Relaxed point defects in Sr3MoO6 (R-3)

Each is one defect in a periodic cell, named by the atoms that it adds and removes. Nearby atoms may have rearranged, and its site needn't be the most stable one. Unless it was free, the lattice is the bulk crystal's, which may come from another functional.

One interstitial Se atom (Mo6O36SeSr18, charge -2), loosely relaxed in r2SCAN:
61
Lattice="4.909 -8.5026 0 -4.909 -8.5026 0 0 0 -11.4488" pbc="T T T"
O 0.688 -1.56 -10.82
O 1.604 -11.723 -10.715
O -0.63 -9.975 -10.604
O -1.059 -12.709 -10.504
O 3.381 -8.305 -10.429
O -3.932 -7.394 -10.314
Sr 1.46 -3.974 -10.063
Sr 0.92 -8.062 -9.982
Sr -2.453 -5.499 -10.021
Mo 0.046 -11.446 -9.505
Sr 3.35 -10.556 -9.492
Sr -2.468 -9.013 -9.104
Sr -0.907 -14.845 -9.029
O -0.636 -4.544 -8.868
O -0.967 -7.176 -8.69
O 1.563 -6.068 -8.734
O 0.731 -12.99 -8.551
O 1.207 -10.114 -8.6
O -1.162 -11.109 -8.178
Se 0.67 -2.302 -7.972
Mo -0.029 -5.813 -7.615
O -0.665 -15.278 -6.68
O 3.796 -9.371 -6.723
O -3.344 -8.487 -6.645
O -1.577 -5.469 -6.51
O 0.933 -4.634 -6.484
O 0.529 -7.256 -6.413
Sr 0.933 -13.555 -6.164
Sr 1.471 -9.404 -6.24
Sr -2.407 -10.945 -5.958
Mo -0.04 -16.843 -5.643
Sr -0.877 -3.281 -5.448
Sr -1.578 -7.563 -5.233
Sr 2.422 -6.019 -5.246
O -0.933 -12.535 -4.853
O 1.582 -11.5 -4.881
O -0.555 -9.821 -4.853
O -3.951 -6.978 -4.576
O 0.573 -1.413 -4.626
O 3.28 -8.153 -4.495
Mo 0.029 -11.284 -3.761
O -0.626 -4.179 -3.078
O -0.964 -6.949 -2.961
O 1.619 -5.84 -2.941
O -1.577 -11.072 -2.667
O 0.579 -12.711 -2.599
O 0.941 -10.061 -2.595
Sr -3.38 -6.448 -2.376
Sr 0.893 -2.248 -2.356
Sr 2.414 -8.096 -2.299
Mo -0.005 -5.634 -1.951
Sr 2.487 -11.665 -1.52
Sr -1.514 -13.234 -1.437
Sr -0.954 -9.014 -1.431
O 3.878 -9.688 -1.252
O -3.349 -8.599 -1.329
O -0.563 -15.489 -1.193
O -1.588 -5.398 -0.863
O 0.965 -4.319 -0.922
O 0.581 -7.107 -0.794
Mo -4.87 -8.499 -0.109

One interstitial Se atom (Mo6O36SeSr18), loosely relaxed in r2SCAN:
61
Lattice="4.909 -8.5026 0 -4.909 -8.5026 0 0 0 -11.4488" pbc="T T T"
O 1.337 -11.804 -10.898
O -0.724 -9.904 -10.593
O 0.676 -1.441 -10.596
O -1.122 -12.756 -10.505
O 3.365 -8.197 -10.453
O -3.94 -7.292 -10.306
Sr 3.195 -10.56 -10.072
Sr 0.881 -8.013 -9.952
Sr -2.465 -5.398 -9.94
Sr 1.509 -3.744 -9.865
Mo -0.072 -11.439 -9.586
Sr -2.565 -8.943 -9.01
Sr -0.922 -14.856 -8.918
O -0.564 -4.412 -8.789
O 1.125 -10.188 -8.714
O -0.988 -7.041 -8.7
O 1.575 -6.001 -8.746
O 0.639 -12.88 -8.51
O -1.566 -11.158 -8.407
Mo 0.038 -5.806 -7.606
Se -0.449 -2.233 -7.6
O 4.052 -8.971 -7.184
O -3.189 -8.64 -6.62
O -0.495 -15.201 -6.527
O 0.679 -7.272 -6.521
O 1.009 -4.591 -6.471
Sr 1.71 -9.525 -6.37
O -1.473 -5.56 -6.434
Sr 1.052 -13.46 -6.185
Sr -2.515 -11.009 -6.136
Mo -4.755 -8.272 -5.565
Sr -1.371 -7.663 -5.204
Sr 2.485 -6.023 -5.209
O -0.481 -9.918 -5.081
Sr -0.843 -3.635 -5.073
O -0.936 -12.526 -4.974
O 1.671 -11.512 -4.842
O 0.509 -1.442 -4.666
O 3.378 -8.279 -4.648
O -3.756 -7.088 -4.56
Mo -0.014 -11.288 -3.858
O -0.92 -6.916 -2.915
O 1.647 -5.859 -2.891
O -0.567 -4.159 -2.829
O 0.545 -12.779 -2.743
O -1.577 -11.067 -2.747
O 0.898 -10.055 -2.673
Sr 2.455 -8.165 -2.36
Sr -3.287 -6.445 -2.31
Sr 0.914 -2.271 -2.273
Mo 0.07 -5.681 -1.778
Sr 2.404 -11.717 -1.655
Sr -1.48 -13.241 -1.418
Sr -0.946 -9.046 -1.423
O -0.539 -15.53 -1.256
O -3.37 -8.631 -1.281
O 3.858 -9.761 -1.096
O 0.637 -7.201 -0.778
O -1.553 -5.444 -0.753
O 1.041 -4.398 -0.745
Mo 0.055 -16.907 -0.074

One interstitial Se atom (Mo6O36SeSr18, charge +2), loosely relaxed in r2SCAN:
61
Lattice="4.909 -8.5026 0 -4.909 -8.5026 0 0 0 -11.4488" pbc="T T T"
O 1.553 -11.505 -10.678
O -1.064 -12.533 -10.612
O -0.648 -9.756 -10.514
O 3.31 -8.238 -10.38
O 0.526 -1.457 -10.406
O -3.975 -7.271 -10.299
Sr 0.931 -7.851 -10.197
Sr -2.507 -5.327 -10.035
Sr 1.499 -3.698 -9.823
Mo -0.03 -11.298 -9.566
Sr 3.285 -10.411 -9.313
Sr -0.931 -14.714 -9.105
Sr -2.575 -8.908 -9.08
O -0.968 -7.021 -8.83
O -0.642 -4.333 -8.688
O 0.614 -12.876 -8.625
O 1.543 -5.922 -8.598
O -1.589 -11.142 -8.43
O 1.005 -10.14 -8.427
Mo -0.109 -5.907 -7.683
O 3.972 -9.225 -7.173
Se -0.112 -2.758 -6.856
O -3.231 -8.64 -6.713
O -0.315 -15.139 -6.576
O -1.586 -5.685 -6.505
Sr 1.106 -13.183 -6.403
O 0.625 -7.111 -6.427
O 0.812 -4.342 -6.356
Sr 1.69 -9.447 -6.152
Sr -2.193 -10.989 -6.148
Mo 0.044 -16.755 -5.849
O 0.319 -2.016 -5.257
Sr -1.453 -7.742 -5.161
Sr 2.484 -5.903 -5.225
O -0.778 -12.581 -4.977
O -0.397 -9.902 -4.972
O 1.755 -11.549 -4.731
O 3.379 -8.224 -4.748
Sr -0.972 -4.276 -4.554
O -3.84 -7.988 -4.29
Mo 0.087 -11.34 -3.744
O -1.096 -6.364 -3.232
O -1.627 -11.103 -2.853
O 1.582 -5.813 -2.933
Sr 0.848 -1.728 -2.83
O 0.583 -12.751 -2.584
O 0.922 -10.094 -2.593
Sr 2.42 -8.108 -2.409
O -0.211 -3.852 -2.375
Sr -3.393 -6.497 -2.299
Mo 0.047 -5.655 -1.711
Sr -1.595 -13.21 -1.447
Sr 2.513 -11.609 -1.414
Sr -1.025 -9.263 -1.35
O 3.948 -9.626 -1.235
O -0.613 -15.482 -1.132
O -3.358 -8.635 -1.133
O 0.422 -7.428 -1.099
O -1.633 -5.476 -0.817
O 1.101 -5.034 -0.33
Mo -0.025 -16.958 -0.049

One interstitial Se atom (Mo6O36SeSr18, charge +4), loosely relaxed in r2SCAN:
61
Lattice="4.909 -8.5026 0 -4.909 -8.5026 0 0 0 -11.4488" pbc="T T T"
O 1.388 -11.65 -10.798
O -1.068 -12.697 -10.62
O -0.758 -9.84 -10.648
O 3.307 -7.996 -10.466
O -4.001 -7.249 -10.337
Sr 1.539 -3.791 -10.163
Sr 0.804 -7.816 -10.062
Sr -2.527 -5.244 -9.95
Sr 2.981 -10.278 -9.77
Mo -0.149 -11.348 -9.608
O 0.504 -1.571 -9.399
Sr -2.351 -8.758 -9.06
Sr -0.965 -14.662 -8.974
O -0.962 -6.693 -8.757
O 0.899 -9.993 -8.66
O 1.483 -5.789 -8.75
O -0.582 -3.756 -8.557
O 0.584 -12.758 -8.48
O -1.688 -11.15 -8.506
Se 0.246 -2.357 -7.881
Mo 0.109 -5.826 -7.446
O 3.861 -10.012 -7.182
O -0.504 -15.586 -6.725
O -3.306 -8.777 -6.748
O 0.682 -7.246 -6.504
O -1.463 -5.533 -6.454
Sr 1.558 -9.578 -6.35
O 1.001 -4.528 -6.411
Sr 1.003 -13.594 -6.235
Sr -2.283 -11.073 -6.075
Mo -4.741 -8.396 -5.544
Sr -1.416 -7.709 -5.186
Sr 2.569 -6.062 -5.217
Sr -0.929 -3.523 -5.122
O 1.618 -11.593 -4.959
O -0.452 -9.917 -5.006
O -0.856 -12.652 -4.939
O 3.361 -8.458 -4.768
O 0.579 -1.579 -4.76
O -3.826 -7.254 -4.511
Mo 0.08 -11.363 -3.826
O -0.952 -6.941 -2.974
O 1.638 -5.924 -3.004
O -0.618 -4.186 -2.915
O -1.548 -11.101 -2.807
O 0.648 -12.798 -2.696
O 0.993 -10.146 -2.669
Sr 2.371 -8.201 -2.463
Sr 0.93 -2.282 -2.366
Sr -3.196 -6.445 -2.277
Mo 0.066 -5.688 -1.894
Sr -1.487 -13.229 -1.554
Sr 2.486 -11.717 -1.514
Sr -0.922 -9.092 -1.487
O -0.566 -15.531 -1.409
O -3.404 -8.741 -0.985
O 0.673 -7.206 -0.9
O 1.071 -4.358 -0.938
O 4.019 -9.808 -0.74
O -1.48 -5.47 -0.738
Mo -0.086 -16.697 -0.151

One interstitial Se atom (Mo6O36SeSr18, charge +1, atomic moments summing to 0.8 μB), loosely relaxed in r2SCAN:
61
Lattice="4.909 -8.5026 0 -4.909 -8.5026 0 0 0 -11.4488" pbc="T T T"
O 1.415 -11.713 -10.817
O -0.702 -9.86 -10.586
O -1.08 -12.689 -10.545
O 3.355 -8.157 -10.454
O 0.641 -1.413 -10.494
O -3.94 -7.259 -10.332
Sr 0.893 -7.978 -9.983
Sr 3.215 -10.469 -9.877
Sr -2.481 -5.351 -9.944
Sr 1.52 -3.709 -9.906
Mo -0.067 -11.385 -9.571
Sr -0.928 -14.776 -9.01
Sr -2.548 -8.899 -9.033
O -0.591 -4.299 -8.786
O 1.104 -10.133 -8.651
O -0.976 -6.967 -8.739
O 1.551 -5.943 -8.744
O 0.621 -12.844 -8.502
O -1.573 -11.13 -8.418
Mo 0.028 -5.813 -7.606
Se -0.31 -2.409 -7.456
O 4.019 -9.198 -7.288
O -3.206 -8.648 -6.651
O -0.501 -15.317 -6.632
O 0.661 -7.233 -6.527
O -1.502 -5.575 -6.469
O 0.966 -4.528 -6.482
Sr 1.681 -9.526 -6.321
Sr 1.014 -13.494 -6.217
Sr -2.429 -11.014 -6.118
Mo -4.769 -8.296 -5.61
Sr -1.39 -7.674 -5.199
Sr 2.485 -6.008 -5.238
O -0.914 -12.563 -4.97
O -0.475 -9.915 -5.049
Sr -0.905 -3.753 -4.97
O 1.654 -11.55 -4.881
O 0.437 -1.525 -4.791
O 3.352 -8.293 -4.724
O -3.81 -7.172 -4.539
Mo 0.016 -11.312 -3.836
O -0.932 -6.892 -2.943
O 1.627 -5.86 -2.933
O -1.57 -11.08 -2.762
O -0.584 -4.137 -2.75
O 0.578 -12.779 -2.721
O 0.931 -10.08 -2.681
Sr 2.473 -8.171 -2.385
Sr -3.28 -6.46 -2.285
Sr 0.913 -2.271 -2.303
Mo 0.074 -5.69 -1.77
Sr 2.416 -11.702 -1.56
Sr -1.488 -13.256 -1.449
Sr -0.933 -9.051 -1.442
O -0.539 -15.537 -1.264
O -3.366 -8.664 -1.249
O 3.879 -9.757 -1.067
O 0.662 -7.222 -0.816
O -1.538 -5.492 -0.732
O 1.066 -4.418 -0.749
Mo 0.046 -16.907 -0.072

One interstitial Se atom (Mo6O36SeSr18, charge +3, atomic moments summing to 0.8 μB), loosely relaxed in r2SCAN:
61
Lattice="4.909 -8.5026 0 -4.909 -8.5026 0 0 0 -11.4488" pbc="T T T"
O 1.405 -11.637 -10.786
O -1.072 -12.64 -10.608
O -0.732 -9.806 -10.621
O 3.319 -8.043 -10.421
O -3.962 -7.164 -10.34
O 0.567 -1.358 -10.286
Sr 1.528 -3.668 -10.15
Sr 0.832 -7.84 -10.046
Sr -2.512 -5.239 -9.938
Sr 3.077 -10.308 -9.779
Mo -0.121 -11.318 -9.594
Sr -2.459 -8.78 -9.11
Sr -0.968 -14.651 -9.031
O 1.459 -5.756 -8.758
O -0.966 -6.719 -8.736
O 0.958 -10.004 -8.646
O 0.577 -12.748 -8.47
O -1.681 -11.108 -8.49
O -0.571 -3.707 -8.531
Se 0.231 -2.332 -7.764
Mo 0.116 -5.842 -7.446
O 3.829 -9.986 -7.078
O -3.369 -8.811 -6.767
O -0.528 -15.584 -6.724
O 0.682 -7.262 -6.495
O -1.463 -5.521 -6.458
O 1.018 -4.561 -6.388
Sr 1.521 -9.592 -6.316
Sr 0.991 -13.599 -6.23
Sr -2.274 -11.084 -6.065
Mo -4.771 -8.39 -5.526
Sr -1.43 -7.703 -5.168
Sr 2.558 -6.074 -5.175
Sr -0.925 -3.518 -5.113
O -0.484 -9.92 -4.981
O -0.864 -12.665 -4.944
O 1.611 -11.61 -4.948
O 3.348 -8.449 -4.742
O 0.582 -1.554 -4.718
O -3.833 -7.229 -4.531
Mo 0.067 -11.383 -3.792
O -0.973 -6.947 -2.959
O 1.64 -5.944 -2.969
O -0.601 -4.204 -2.915
O -1.545 -11.141 -2.781
O 0.63 -12.816 -2.686
O 0.99 -10.154 -2.685
Sr 2.461 -8.221 -2.353
Sr 0.919 -2.29 -2.32
Sr -3.252 -6.494 -2.224
Mo 0.061 -5.707 -1.877
Sr -1.485 -13.302 -1.503
Sr 2.489 -11.732 -1.523
Sr -0.913 -9.095 -1.486
O -0.536 -15.576 -1.281
O -3.358 -8.716 -1.108
O 3.905 -9.76 -0.966
O 0.653 -7.228 -0.882
O 1.064 -4.394 -0.897
O -1.489 -5.468 -0.731
Mo 0.015 -16.865 -0.039
